Relaxed structures from a DFT study of the reaction O-H* + SiH3(NSi2H6) → O-SiH3* + disilazane (first ligand exchange) on hydroxylated α-Al2O3(0001), with 15.3 bridging OH per nm²

They can include metastable forms and reference structures, such as a clean host or a free molecule. Learned potentials proposed many of the starting structures, and made any amorphous part.

A slab (Al49H30NO84Si3), relaxed in r2SCAN+rVV10 with the first 35 atoms held:
167
Lattice="12.5758 0 0 -6.2879 10.891 0 0 0 25" pbc="T T F"
Al 0.001 0 6
Al 8.085 1.556 6
Al 3.594 3.112 6
Al -0.897 4.668 6
Al 7.187 6.224 6
Al 2.696 7.78 6
Al -1.796 9.335 6
O 11.002 0.59 6.137
O 1.299 1.069 6.137
O 3.871 1.453 6.137
O 6.511 2.146 6.137
O 9.383 2.625 6.137
O -0.621 3.009 6.137
O 2.019 3.702 6.137
O 4.892 4.181 6.137
O 7.464 4.565 6.137
O -2.472 5.258 6.137
O 0.401 5.737 6.137
O 2.972 6.121 6.137
O 5.612 6.814 6.137
O -4.091 7.293 6.137
O -1.519 7.677 6.137
O 1.121 8.369 6.137
O 3.994 8.848 6.137
O 6.565 9.233 6.137
O -3.37 9.925 6.137
O -0.498 10.404 6.137
O 2.074 10.789 6.137
Al 5.391 1.038 7.002
Al 0.899 2.594 7.002
Al 8.984 4.149 7.002
Al 4.492 5.705 7.002
Al 0.001 7.261 7.002
Al -4.491 8.817 7.002
Al 3.594 10.373 7.002
Al 2.695 0.519 7.281
Al 10.78 2.075 7.281
Al 6.289 3.631 7.28
Al 1.797 5.187 7.28
Al -2.694 6.743 7.281
Al 5.39 8.298 7.28
Al 0.899 9.854 7.281
O 4.275 0.065 8.281
O 6.789 0.559 8.278
O 9.597 0.933 8.278
O -0.216 1.621 8.28
O 2.298 2.115 8.278
O 5.106 2.489 8.279
O 7.868 3.177 8.28
O 10.382 3.671 8.278
O 0.615 4.044 8.278
O 3.377 4.733 8.279
O 5.89 5.227 8.277
O 8.7 5.601 8.279
O -1.115 6.289 8.28
O 1.398 6.783 8.277
O 4.208 7.156 8.278
O 6.971 7.845 8.28
O -3.092 8.339 8.279
O -0.284 8.712 8.279
O 2.478 9.401 8.28
O 4.992 9.894 8.277
O -4.775 10.268 8.279
Al 3.595 3.111 9.15
Al 7.187 6.222 9.149
Al -6.287 10.889 9.15
Al 8.086 1.555 9.151
Al -0.896 4.667 9.151
Al 2.696 7.778 9.15
Al -1.795 9.334 9.152
Al 5.388 1.038 9.611
Al 0.896 2.593 9.611
Al 8.981 4.15 9.611
Al 4.489 5.706 9.61
Al -0.002 7.262 9.611
Al -4.494 8.818 9.611
Al 3.59 10.374 9.611
O 8.36 0.121 10.464
O 11.186 0.479 10.465
O 1.113 0.964 10.466
O 3.869 1.676 10.464
O 6.694 2.034 10.469
O 9.197 2.52 10.466
O -0.622 3.232 10.464
O 2.203 3.589 10.467
O 4.706 4.076 10.464
O 7.463 4.789 10.462
O -2.288 5.146 10.468
O 0.213 5.632 10.465
O 2.968 6.343 10.459
O 5.798 6.701 10.465
O 8.299 7.189 10.467
O -1.52 7.9 10.465
O 1.305 8.258 10.467
O 3.805 8.743 10.463
O 6.563 9.455 10.462
O -3.187 9.812 10.47
O -0.684 10.3 10.467
Al 2.696 0.517 11.388
Al 10.781 2.073 11.386
Al 6.289 3.63 11.385
Al 1.798 5.186 11.385
Al -2.692 6.741 11.387
Al 5.386 8.296 11.385
Al 0.9 9.852 11.386
Al 12.554 0.02 11.72
Al 8.063 1.577 11.723
Al 3.571 3.131 11.72
Al -0.919 4.687 11.722
Al 7.166 6.244 11.718
Al 2.675 7.798 11.722
Al -1.818 9.356 11.724
O 6.938 0.443 12.61
O 9.604 1.1 12.568
O -0.423 1.539 12.629
O 2.448 1.999 12.612
O 5.112 2.659 12.57
O 7.662 3.099 12.628
O -2.044 3.555 12.609
H 8.416 3.712 12.649
O 0.623 4.212 12.569
O 3.173 4.656 12.62
O 6.043 5.114 12.61
H 3.924 5.274 12.625
O 8.706 5.768 12.568
O -1.319 6.209 12.628
O 1.545 6.669 12.605
H -0.564 6.822 12.647
O 4.216 7.321 12.558
O 6.76 7.765 12.627
O -2.94 8.222 12.615
H 7.509 8.386 12.649
O -0.276 8.88 12.569
O 2.276 9.322 12.628
O 5.135 9.781 12.595
H 3.03 9.937 12.641
O -4.769 10.433 12.568
O -2.219 10.877 12.63
H 4.823 0.6 12.651
H 0.33 2.154 12.653
H 7.333 0.159 13.438
H 2.85 1.709 13.434
H -1.648 3.271 13.436
H 6.447 4.823 13.432
H 1.922 6.396 13.445
H -2.532 7.928 13.434
H 5.498 9.513 13.442
H 9.775 1.355 13.474
H 5.275 2.933 13.473
H 0.79 4.477 13.473
H 8.871 6.024 13.474
H 4.402 7.522 13.48
H -0.106 9.135 13.475
H -4.609 10.691 13.475
H 6.724 9.075 15.191
H 3.998 10.053 15.19
H 4.925 4.935 15.251
H 2.652 5.832 15.284
H 7.104 6.643 15.264
N 4.634 7.528 15.631
H 2.182 8.467 15.607
Si 6.353 7.787 15.825
Si 4.009 5.916 15.874
Si 3.56 8.87 15.967
H 3.891 5.594 17.322
H 6.692 7.894 17.272
H 3.593 9.224 17.412

A slab (Al49H30NO84Si3), relaxed in r2SCAN+rVV10 with the first 35 atoms held:
167
Lattice="12.5758 0 0 -6.2879 10.891 0 0 0 25" pbc="T T F"
Al 0.001 0 6
Al 8.085 1.556 6
Al 3.594 3.112 6
Al -0.897 4.668 6
Al 7.187 6.224 6
Al 2.696 7.78 6
Al -1.796 9.335 6
O 11.002 0.59 6.137
O 1.299 1.069 6.137
O 3.871 1.453 6.137
O 6.511 2.146 6.137
O 9.383 2.625 6.137
O -0.621 3.009 6.137
O 2.019 3.702 6.137
O 4.892 4.181 6.137
O 7.464 4.565 6.137
O -2.472 5.258 6.137
O 0.401 5.737 6.137
O 2.972 6.121 6.137
O 5.612 6.814 6.137
O -4.091 7.293 6.137
O -1.519 7.677 6.137
O 1.121 8.369 6.137
O 3.994 8.848 6.137
O 6.565 9.233 6.137
O -3.37 9.925 6.137
O -0.498 10.404 6.137
O 2.074 10.789 6.137
Al 5.391 1.038 7.002
Al 0.899 2.594 7.002
Al 8.984 4.149 7.002
Al 4.492 5.705 7.002
Al 0.001 7.261 7.002
Al -4.491 8.817 7.002
Al 3.594 10.373 7.002
Al 2.695 0.518 7.28
Al 10.78 2.075 7.281
Al 6.289 3.631 7.281
Al 1.796 5.188 7.281
Al -2.693 6.742 7.281
Al 5.39 8.298 7.28
Al 0.899 9.854 7.281
O 4.273 0.068 8.284
O 6.787 0.56 8.279
O 9.598 0.932 8.279
O -0.216 1.62 8.28
O 2.296 2.115 8.281
O 5.104 2.488 8.28
O 7.869 3.175 8.281
O 10.385 3.669 8.279
O 0.614 4.043 8.28
O 3.377 4.733 8.278
O 5.892 5.225 8.275
O 8.702 5.599 8.278
O -1.115 6.291 8.279
O 1.398 6.784 8.275
O 4.21 7.157 8.276
O 6.972 7.843 8.28
O -3.092 8.34 8.278
O -0.284 8.715 8.278
O 2.48 9.401 8.279
O 4.993 9.893 8.276
O -4.775 10.269 8.28
Al 3.592 3.115 9.146
Al 7.191 6.218 9.149
Al 6.287 10.889 9.147
Al 8.086 1.553 9.152
Al -0.897 4.67 9.157
Al 2.696 7.778 9.152
Al -1.795 9.334 9.153
Al 5.385 1.041 9.613
Al 0.896 2.597 9.609
Al 8.987 4.146 9.613
Al 4.491 5.709 9.607
Al -0.002 7.266 9.613
Al -4.492 8.812 9.61
Al 3.587 10.37 9.611
O 8.358 0.122 10.463
O 11.183 0.47 10.468
O 1.104 0.964 10.472
O 3.859 1.684 10.473
O 6.692 2.035 10.47
O 9.2 2.518 10.47
O -0.616 3.218 10.474
O 2.199 3.599 10.473
O 4.712 4.075 10.457
O 7.467 4.784 10.462
O -2.28 5.133 10.469
O 0.212 5.632 10.458
O 2.972 6.352 10.451
O 5.804 6.694 10.461
O 8.306 7.184 10.465
O -1.521 7.907 10.462
O 1.306 8.267 10.462
O 3.81 8.742 10.464
O 6.561 9.446 10.461
O -3.191 9.815 10.467
O -0.691 10.306 10.471
Al 2.685 0.52 11.374
Al 10.784 2.066 11.393
Al 6.295 3.628 11.388
Al 1.798 5.224 11.392
Al -2.679 6.734 11.383
Al 5.391 8.276 11.385
Al 0.896 9.855 11.39
Al 8.065 1.575 11.724
Al 3.583 3.155 11.705
Al -0.89 4.67 11.735
Al 7.178 6.236 11.718
Al 2.678 7.81 11.728
Al -1.826 9.367 11.728
Al 6.248 10.868 11.715
O 4.222 7.302 12.547
O 4.042 0.013 12.623
O 6.935 0.449 12.609
O 9.605 1.096 12.571
O 2.388 2.064 12.616
O 5.099 2.657 12.575
O 7.662 3.095 12.629
O -2.009 3.539 12.623
O 0.654 4.34 12.637
O 3.191 4.678 12.602
O 6.044 5.109 12.601
H 3.935 5.304 12.62
O 8.717 5.759 12.566
O -1.313 6.207 12.604
O 1.533 6.704 12.573
H -0.549 6.808 12.635
O 6.771 7.753 12.625
O -2.939 8.223 12.617
H 7.528 8.362 12.644
O -0.286 8.897 12.572
O 2.274 9.33 12.629
O 5.13 9.747 12.606
O -4.768 10.445 12.555
H 4.798 0.625 12.652
O -0.437 1.482 12.652
H 0.401 1.958 12.668
H 8.408 3.719 12.654
H 3.024 9.949 12.652
H 1.076 3.508 12.869
H 7.317 0.162 13.442
H 6.409 4.843 13.447
H 1.758 6.361 13.445
H -2.525 7.93 13.433
H 5.496 9.467 13.447
H 9.763 1.364 13.476
H 2.764 1.778 13.454
H 5.261 2.937 13.476
H -1.611 3.281 13.458
H 8.881 6.022 13.471
H 4.389 7.506 13.467
H -0.103 9.118 13.485
H -4.572 10.605 13.477
H 2.542 3.492 15.143
H 4.378 5.131 15.15
H -0.582 6.703 15.18
H 3.725 7.944 15.259
H -0.061 4.315 15.405
H 1.393 8.601 15.546
N 1.932 6.033 15.605
Si 3.083 4.728 15.75
Si 0.237 5.685 15.873
Si 2.453 7.654 15.966
H 3.34 4.439 17.191
H -0.077 5.759 17.327
H 2.707 7.841 17.419

A slab (Al49H30NO84Si3), relaxed in r2SCAN+rVV10 with the first 35 atoms held:
167
Lattice="12.5758 0 0 -6.2879 10.891 0 0 0 25" pbc="T T F"
Al 0.001 0 6
Al 8.085 1.556 6
Al 3.594 3.112 6
Al -0.897 4.668 6
Al 7.187 6.224 6
Al 2.696 7.78 6
Al -1.796 9.335 6
O 11.002 0.59 6.137
O 1.299 1.069 6.137
O 3.871 1.453 6.137
O 6.511 2.146 6.137
O 9.383 2.625 6.137
O -0.621 3.009 6.137
O 2.019 3.702 6.137
O 4.892 4.181 6.137
O 7.464 4.565 6.137
O -2.472 5.258 6.137
O 0.401 5.737 6.137
O 2.972 6.121 6.137
O 5.612 6.814 6.137
O -4.091 7.293 6.137
O -1.519 7.677 6.137
O 1.121 8.369 6.137
O 3.994 8.848 6.137
O 6.565 9.233 6.137
O -3.37 9.925 6.137
O -0.498 10.404 6.137
O 2.074 10.789 6.137
Al 5.391 1.038 7.002
Al 0.899 2.594 7.002
Al 8.984 4.149 7.002
Al 4.492 5.705 7.002
Al 0.001 7.261 7.002
Al -4.491 8.817 7.002
Al 3.594 10.373 7.002
Al 2.695 0.518 7.28
Al 10.78 2.075 7.281
Al 6.289 3.63 7.28
Al 1.797 5.187 7.281
Al -2.693 6.743 7.281
Al 5.389 8.3 7.281
Al 0.9 9.854 7.281
O 4.277 0.063 8.28
O 6.789 0.56 8.277
O 9.597 0.936 8.278
O -0.215 1.621 8.28
O 2.297 2.114 8.276
O 5.105 2.489 8.278
O 7.867 3.179 8.282
O 10.381 3.671 8.279
O 0.615 4.044 8.279
O 3.377 4.732 8.279
O 5.889 5.227 8.28
O 8.697 5.6 8.28
O -1.113 6.288 8.28
O 1.402 6.781 8.279
O 4.207 7.156 8.28
O 6.969 7.846 8.279
O -3.091 8.338 8.276
O -0.281 8.711 8.278
O 2.479 9.402 8.28
O 4.992 9.896 8.277
O -4.773 10.268 8.278
Al 3.592 3.11 9.145
Al 7.185 6.226 9.146
Al 8.087 1.555 9.152
Al -0.897 4.665 9.151
Al 2.696 7.782 9.157
Al -1.792 9.33 9.15
Al -6.287 10.889 9.154
Al 5.389 1.031 9.609
Al 0.892 2.591 9.61
Al 8.979 4.153 9.612
Al 4.489 5.709 9.607
Al 0.005 7.259 9.613
Al -4.492 8.82 9.609
Al 3.592 10.377 9.614
O 8.361 0.127 10.462
O 11.187 0.487 10.464
O 1.116 0.965 10.468
O 3.866 1.666 10.46
O 6.69 2.036 10.464
O 9.191 2.527 10.469
O -0.624 3.234 10.464
O 2.201 3.582 10.467
O 4.697 4.075 10.465
O 7.453 4.795 10.469
O -2.29 5.146 10.469
O 0.217 5.628 10.467
O 2.977 6.332 10.471
O 5.791 6.71 10.473
O 8.304 7.187 10.458
O -1.516 7.896 10.463
O 1.313 8.248 10.468
O 3.806 8.743 10.462
O 6.567 9.464 10.456
O -3.181 9.806 10.467
O -0.678 10.295 10.466
Al 2.696 0.499 11.388
Al 10.777 2.077 11.39
Al 6.277 3.631 11.37
Al 1.802 5.179 11.388
Al -2.689 6.739 11.387
Al 5.392 8.331 11.395
Al 0.914 9.847 11.385
Al -0.016 0.033 11.731
Al 8.054 1.588 11.726
Al 3.556 3.091 11.711
Al -0.915 4.686 11.723
Al 7.175 6.263 11.706
Al 2.7 7.784 11.736
Al -1.807 9.348 11.722
O 6.937 0.446 12.611
H 4.837 0.582 12.644
O 9.594 1.12 12.572
O -0.423 1.553 12.63
O 2.444 1.973 12.615
O 5.113 2.666 12.552
O 7.635 3.125 12.62
O -2.047 3.563 12.608
O 0.628 4.209 12.571
O 3.166 4.606 12.639
H 4.006 5.082 12.628
O 5.979 5.169 12.607
O 8.694 5.765 12.57
O -1.318 6.207 12.628
O 1.568 6.652 12.605
H -0.57 6.828 12.647
O 4.239 7.449 12.644
O 6.776 7.779 12.607
O -2.936 8.217 12.608
H 7.52 8.402 12.649
O -0.266 8.872 12.566
O 2.279 9.32 12.612
O 5.124 9.814 12.573
H 3.044 9.921 12.642
O -4.765 10.423 12.563
O -2.211 10.867 12.627
H 0.323 2.175 12.654
H 8.389 3.739 12.65
H 4.663 6.623 12.891
H 7.337 0.159 13.436
H 2.845 1.687 13.439
H -1.663 3.279 13.441
H 6.352 4.867 13.442
H -2.547 7.934 13.439
H 5.35 9.464 13.437
H 9.772 1.357 13.481
H 5.294 2.854 13.473
H 0.791 4.473 13.477
H 8.85 6.032 13.476
H 1.923 6.409 13.464
H -0.093 9.121 13.474
H -4.603 10.658 13.476
H 2.452 7.685 15.03
H 4.255 3.632 15.22
H 6.805 4.937 15.346
H 4.625 8.808 15.279
H 2.223 4.988 15.406
H 6.894 7.363 15.513
N 4.531 6.208 15.736
Si 3.721 7.753 15.784
Si 3.594 4.758 15.924
Si 6.241 6.139 16.025
H 3.379 8.106 17.192
H 3.476 4.37 17.356
H 6.554 5.988 17.471

A slab (Al49H30NO84Si3), relaxed in r2SCAN+rVV10 with the first 35 atoms held:
167
Lattice="12.5758 0 0 -6.2879 10.891 0 0 0 25" pbc="T T F"
Al 0.001 0 6
Al 8.085 1.556 6
Al 3.594 3.112 6
Al -0.897 4.668 6
Al 7.187 6.224 6
Al 2.696 7.78 6
Al -1.796 9.335 6
O 11.002 0.59 6.137
O 1.299 1.069 6.137
O 3.871 1.453 6.137
O 6.511 2.146 6.137
O 9.383 2.625 6.137
O -0.621 3.009 6.137
O 2.019 3.702 6.137
O 4.892 4.181 6.137
O 7.464 4.565 6.137
O -2.472 5.258 6.137
O 0.401 5.737 6.137
O 2.972 6.121 6.137
O 5.612 6.814 6.137
O -4.091 7.293 6.137
O -1.519 7.677 6.137
O 1.121 8.369 6.137
O 3.994 8.848 6.137
O 6.565 9.233 6.137
O -3.37 9.925 6.137
O -0.498 10.404 6.137
O 2.074 10.788 6.137
Al 5.39 1.038 7.002
Al 0.899 2.594 7.002
Al 8.984 4.149 7.002
Al 4.492 5.705 7.002
Al 0.001 7.261 7.002
Al -4.49 8.817 7.002
Al 3.594 10.373 7.002
Al 2.695 0.519 7.281
Al 10.78 2.075 7.281
Al 6.289 3.631 7.281
Al 1.797 5.187 7.281
Al -2.694 6.743 7.281
Al 5.39 8.298 7.281
Al 0.899 9.854 7.281
O 4.275 0.065 8.281
O 6.789 0.559 8.279
O 9.597 0.933 8.278
O -0.216 1.621 8.28
O 2.298 2.115 8.278
O 5.106 2.489 8.279
O 7.868 3.177 8.281
O 10.382 3.671 8.278
O 0.615 4.045 8.279
O 3.377 4.733 8.28
O 5.89 5.227 8.277
O 8.7 5.601 8.279
O -1.115 6.289 8.281
O 1.399 6.783 8.278
O 4.208 7.156 8.278
O 6.971 7.845 8.28
O -3.092 8.339 8.279
O -0.284 8.712 8.279
O 2.478 9.401 8.28
O 4.992 9.894 8.277
O -4.775 10.268 8.279
Al 7.187 6.222 9.15
Al 8.086 1.555 9.151
Al 3.594 3.111 9.15
Al -0.896 4.667 9.151
Al 2.696 7.778 9.151
Al -1.795 9.334 9.152
Al -6.287 10.889 9.15
Al 5.387 1.038 9.612
Al 0.896 2.594 9.611
Al 8.981 4.15 9.611
Al 4.489 5.706 9.61
Al -0.002 7.262 9.612
Al -4.494 8.818 9.611
Al 3.59 10.374 9.611
O 8.36 0.121 10.464
O 11.186 0.48 10.465
O 1.113 0.964 10.466
O 3.869 1.677 10.464
O 6.694 2.034 10.469
O 9.197 2.521 10.467
O -0.622 3.233 10.464
O 2.203 3.589 10.467
O 4.706 4.076 10.465
O 7.462 4.789 10.463
O -2.288 5.146 10.468
O 0.213 5.632 10.465
O 2.968 6.344 10.46
O 5.798 6.701 10.465
O 8.299 7.189 10.468
O -1.52 7.9 10.465
O 1.305 8.258 10.468
O 3.805 8.743 10.463
O 6.563 9.455 10.462
O -3.187 9.812 10.47
O -0.684 10.3 10.467
Al 2.696 0.517 11.388
Al 10.781 2.073 11.387
Al 6.289 3.63 11.386
Al 1.797 5.186 11.386
Al -2.692 6.741 11.387
Al 5.386 8.296 11.386
Al 0.9 9.852 11.387
Al 12.554 0.02 11.72
Al 8.063 1.577 11.723
Al 3.571 3.131 11.72
Al -0.919 4.688 11.722
Al 7.166 6.244 11.719
Al 2.675 7.798 11.722
Al -1.818 9.356 11.724
O 6.939 0.443 12.611
O 9.604 1.1 12.569
O -0.423 1.54 12.629
O 2.448 1.999 12.612
O 5.112 2.659 12.57
O 7.661 3.099 12.628
O -2.044 3.555 12.61
H 8.415 3.713 12.65
O 0.622 4.212 12.57
O 3.173 4.656 12.621
O 6.043 5.114 12.611
H 3.924 5.273 12.627
O 8.706 5.768 12.568
O -1.319 6.209 12.629
O 1.545 6.669 12.605
H -0.564 6.822 12.648
O 4.215 7.322 12.56
O 6.76 7.765 12.627
O -2.94 8.222 12.616
H 7.509 8.386 12.65
O -0.276 8.88 12.57
O 2.276 9.322 12.628
O 5.135 9.78 12.596
H 3.03 9.937 12.641
O -4.77 10.433 12.568
O -2.219 10.877 12.63
H 4.822 0.6 12.652
H 0.33 2.154 12.653
H 7.338 0.157 13.436
H 2.85 1.709 13.434
H -1.646 3.272 13.436
H 6.446 4.823 13.433
H 1.924 6.395 13.445
H -2.531 7.928 13.433
H 5.5 9.514 13.442
H 9.774 1.358 13.474
H 5.275 2.931 13.473
H 0.789 4.48 13.474
H 8.871 6.025 13.474
H 4.399 7.533 13.48
H -0.11 9.142 13.475
H -4.61 10.692 13.475
H 6.724 9.093 15.176
H 3.997 10.07 15.195
H 4.936 4.956 15.259
H 2.662 5.849 15.283
H 7.108 6.663 15.276
N 4.639 7.548 15.64
H 2.185 8.482 15.617
Si 6.357 7.812 15.827
Si 4.015 5.935 15.878
Si 3.563 8.888 15.975
H 3.891 5.612 17.326
H 6.7 7.937 17.271
H 3.597 9.245 17.419

A slab (Al49H23O84Si), relaxed in r2SCAN+rVV10 with the first 35 atoms held:
157
Lattice="12.5758 0 0 -6.2879 10.891 0 0 0 25" pbc="T T F"
Al 0.001 0 6
Al 8.085 1.556 6
Al 3.594 3.112 6
Al -0.897 4.668 6
Al 7.187 6.224 6
Al 2.696 7.78 6
Al -1.796 9.335 6
O 11.002 0.59 6.137
O 1.299 1.069 6.137
O 3.871 1.453 6.137
O 6.511 2.146 6.137
O 9.383 2.625 6.137
O -0.621 3.009 6.137
O 2.019 3.702 6.137
O 4.892 4.181 6.137
O 7.464 4.565 6.137
O -2.472 5.258 6.137
O 0.401 5.737 6.137
O 2.972 6.121 6.137
O 5.612 6.814 6.137
O -4.091 7.293 6.137
O -1.519 7.677 6.137
O 1.121 8.369 6.137
O 3.994 8.848 6.137
O 6.565 9.233 6.137
O -3.37 9.925 6.137
O -0.498 10.404 6.137
O 2.074 10.789 6.137
Al 5.391 1.038 7.002
Al 0.899 2.594 7.002
Al 8.984 4.149 7.002
Al 4.492 5.705 7.002
Al 0.001 7.261 7.002
Al -4.491 8.817 7.002
Al 3.594 10.373 7.002
Al 2.696 0.519 7.28
Al 10.78 2.075 7.281
Al 6.289 3.631 7.28
Al 1.798 5.187 7.281
Al -2.694 6.742 7.281
Al 5.391 8.299 7.281
Al 0.899 9.855 7.28
O 4.276 0.065 8.279
O 6.79 0.559 8.278
O 9.598 0.933 8.279
O -0.215 1.622 8.279
O 2.298 2.115 8.276
O 5.107 2.489 8.278
O 7.869 3.177 8.28
O 10.381 3.671 8.277
O 0.616 4.047 8.279
O 3.376 4.735 8.283
O 5.89 5.227 8.276
O 8.7 5.6 8.278
O -1.112 6.288 8.282
O 1.4 6.783 8.279
O 4.205 7.154 8.283
O 6.97 7.845 8.278
O -3.092 8.338 8.277
O -0.282 8.711 8.278
O 2.478 9.402 8.279
O 4.992 9.895 8.277
O -4.774 10.268 8.277
Al 7.186 6.222 9.15
Al 2.694 7.782 9.148
Al -1.794 9.333 9.148
Al 0.002 0.001 9.151
Al 8.086 1.555 9.152
Al 3.595 3.11 9.15
Al -0.897 4.665 9.151
Al 5.389 1.037 9.611
Al 0.898 2.596 9.612
Al 8.981 4.15 9.611
Al 4.487 5.705 9.614
Al 0 7.261 9.612
Al -4.494 8.819 9.609
Al 3.593 10.375 9.611
O 8.362 0.119 10.465
O 11.187 0.48 10.466
O 1.113 0.966 10.465
O 3.871 1.675 10.462
O 6.696 2.031 10.468
O 9.198 2.52 10.466
O -0.624 3.235 10.458
O 2.208 3.588 10.465
O 4.709 4.075 10.464
O 7.463 4.788 10.462
O -2.286 5.147 10.465
O 0.222 5.639 10.48
O 2.958 6.342 10.48
O 5.799 6.701 10.461
O 8.297 7.188 10.462
O -1.522 7.899 10.461
O 1.307 8.258 10.47
O 3.808 8.742 10.46
O 6.565 9.458 10.46
O -3.187 9.814 10.464
O -0.683 10.298 10.464
Al 2.695 0.518 11.387
Al 10.782 2.077 11.387
Al 6.292 3.628 11.387
Al 1.804 5.174 11.406
Al -2.703 6.74 11.381
Al 5.399 8.301 11.384
Al 0.901 9.851 11.386
Al 12.554 0.022 11.723
Al 8.065 1.574 11.724
Al 3.578 3.127 11.719
Al -0.917 4.694 11.722
Al 7.161 6.243 11.721
Al 2.689 7.795 11.712
Al -1.822 9.357 11.715
O 0.626 4.216 12.55
O 4.237 7.323 12.535
O 6.942 0.435 12.609
H 4.821 0.601 12.649
O 9.607 1.103 12.568
O -0.421 1.546 12.625
O 2.447 2.001 12.607
H 0.336 2.157 12.64
O 5.117 2.651 12.566
O 7.663 3.096 12.627
O -2.04 3.563 12.61
O 3.175 4.644 12.623
O 6.039 5.11 12.608
O 8.704 5.766 12.564
O -1.324 6.221 12.622
H -0.619 6.887 12.595
O 6.769 7.768 12.623
O -2.948 8.225 12.602
H 7.526 8.378 12.647
O -0.281 8.873 12.56
O 2.274 9.305 12.633
O 5.138 9.782 12.603
O -4.768 10.437 12.565
O -2.218 10.875 12.626
H 8.416 3.71 12.65
H 3.92 5.268 12.653
O 1.593 6.687 12.693
H 3.03 9.917 12.669
H 7.325 0.157 13.444
H 2.833 1.721 13.44
H -1.651 3.28 13.441
H 6.43 4.829 13.439
H -2.569 7.948 13.44
H 5.51 9.489 13.438
H 9.775 1.356 13.475
H 5.279 2.912 13.473
H 0.822 4.382 13.474
H 8.873 6.02 13.471
H 4.398 7.493 13.462
H -0.138 9.132 13.471
H -4.602 10.687 13.473
Si 1.589 6.714 14.318
H 1.177 5.399 14.887
H 2.915 7.031 14.91
H 0.622 7.705 14.858

A slab (Al49H23O84Si), relaxed in r2SCAN+rVV10 with the first 35 atoms held:
157
Lattice="12.5758 0 0 -6.2879 10.891 0 0 0 25" pbc="T T F"
Al 0.001 0 6
Al 8.085 1.556 6
Al 3.594 3.112 6
Al -0.897 4.668 6
Al 7.187 6.224 6
Al 2.696 7.78 6
Al -1.796 9.335 6
O 11.002 0.59 6.137
O 1.299 1.069 6.137
O 3.871 1.453 6.137
O 6.511 2.146 6.137
O 9.383 2.625 6.137
O -0.621 3.009 6.137
O 2.019 3.702 6.137
O 4.892 4.181 6.137
O 7.464 4.565 6.137
O -2.472 5.258 6.137
O 0.401 5.737 6.137
O 2.972 6.121 6.137
O 5.612 6.814 6.137
O -4.091 7.293 6.137
O -1.519 7.677 6.137
O 1.121 8.369 6.137
O 3.994 8.848 6.137
O 6.565 9.233 6.137
O -3.37 9.925 6.137
O -0.498 10.404 6.137
O 2.074 10.789 6.137
Al 5.391 1.038 7.002
Al 0.899 2.594 7.002
Al 8.984 4.149 7.002
Al 4.492 5.705 7.002
Al 0.001 7.261 7.002
Al -4.491 8.817 7.002
Al 3.594 10.373 7.002
Al 2.695 0.519 7.28
Al 10.78 2.075 7.281
Al 6.289 3.63 7.28
Al 1.797 5.187 7.281
Al -2.693 6.742 7.281
Al 5.389 8.3 7.281
Al 0.9 9.855 7.28
O 4.278 0.063 8.279
O 6.789 0.56 8.278
O 9.597 0.936 8.278
O -0.214 1.622 8.279
O 2.298 2.114 8.275
O 5.106 2.489 8.279
O 7.866 3.179 8.283
O 10.38 3.672 8.277
O 0.616 4.046 8.279
O 3.377 4.734 8.283
O 5.889 5.226 8.279
O 8.697 5.6 8.279
O -1.111 6.287 8.282
O 1.403 6.781 8.281
O 4.204 7.153 8.285
O 6.969 7.846 8.278
O -3.091 8.337 8.275
O -0.28 8.71 8.278
O 2.477 9.403 8.278
O 4.992 9.896 8.276
O -4.773 10.269 8.276
Al 3.593 3.11 9.146
Al 7.183 6.225 9.146
Al -1.791 9.329 9.148
Al 0.002 0 9.153
Al 8.087 1.555 9.153
Al -0.897 4.664 9.15
Al 2.694 7.786 9.155
Al 5.391 1.031 9.609
Al 0.894 2.593 9.611
Al 8.978 4.152 9.611
Al 4.486 5.708 9.613
Al 0.007 7.258 9.614
Al -4.492 8.821 9.606
Al 3.593 10.379 9.614
O 8.362 0.125 10.464
O 11.188 0.488 10.463
O 1.116 0.965 10.466
O 3.869 1.665 10.46
O 6.692 2.034 10.467
O 9.191 2.526 10.469
O -0.626 3.236 10.457
O 2.205 3.581 10.465
O 4.701 4.075 10.469
O 7.454 4.793 10.471
O -2.288 5.147 10.465
O 0.225 5.635 10.48
O 2.967 6.328 10.492
O 5.795 6.707 10.467
O 8.304 7.187 10.453
O -1.517 7.895 10.459
O 1.315 8.247 10.471
O 3.806 8.743 10.456
O 6.569 9.466 10.453
O -3.18 9.807 10.462
O -0.676 10.293 10.464
Al 2.696 0.499 11.387
Al 10.778 2.08 11.389
Al 6.281 3.631 11.375
Al 1.806 5.169 11.41
Al -2.696 6.739 11.379
Al 5.401 8.332 11.388
Al 0.916 9.845 11.385
Al -0.016 0.035 11.732
Al 8.056 1.584 11.729
Al 3.562 3.088 11.711
Al -0.915 4.692 11.72
Al 7.173 6.264 11.707
Al 2.714 7.779 11.729
Al -1.809 9.349 11.716
O 6.941 0.437 12.612
H 4.836 0.582 12.644
O 9.598 1.121 12.571
O -0.421 1.559 12.625
O 2.441 1.972 12.605
H 0.328 2.178 12.642
O 5.117 2.661 12.555
O 7.639 3.121 12.623
O -2.045 3.57 12.607
H 8.396 3.732 12.649
O 0.626 4.21 12.551
O 3.16 4.589 12.644
O 5.988 5.169 12.62
O 8.695 5.765 12.567
O -1.321 6.217 12.621
H -0.615 6.884 12.599
O 4.26 7.458 12.606
O 6.786 7.784 12.601
O -2.939 8.22 12.6
H 7.534 8.403 12.637
O -0.268 8.862 12.558
O 2.278 9.305 12.617
O 5.125 9.817 12.573
O -4.763 10.424 12.559
O -2.21 10.865 12.625
H 3.984 5.09 12.665
O 1.624 6.667 12.702
H 3.047 9.9 12.663
H 4.672 6.657 12.937
H 7.332 0.15 13.441
H 2.816 1.699 13.445
H -1.666 3.289 13.443
H -2.563 7.945 13.439
H 5.353 9.453 13.431
H 9.778 1.349 13.482
H 5.299 2.846 13.475
H 0.796 4.406 13.477
H 6.375 4.875 13.45
H 8.858 6.038 13.469
H -0.107 9.098 13.472
H -4.598 10.647 13.474
Si 1.64 6.682 14.332
H 1.059 5.418 14.872
H 2.989 6.827 14.926
H 0.78 7.77 14.872
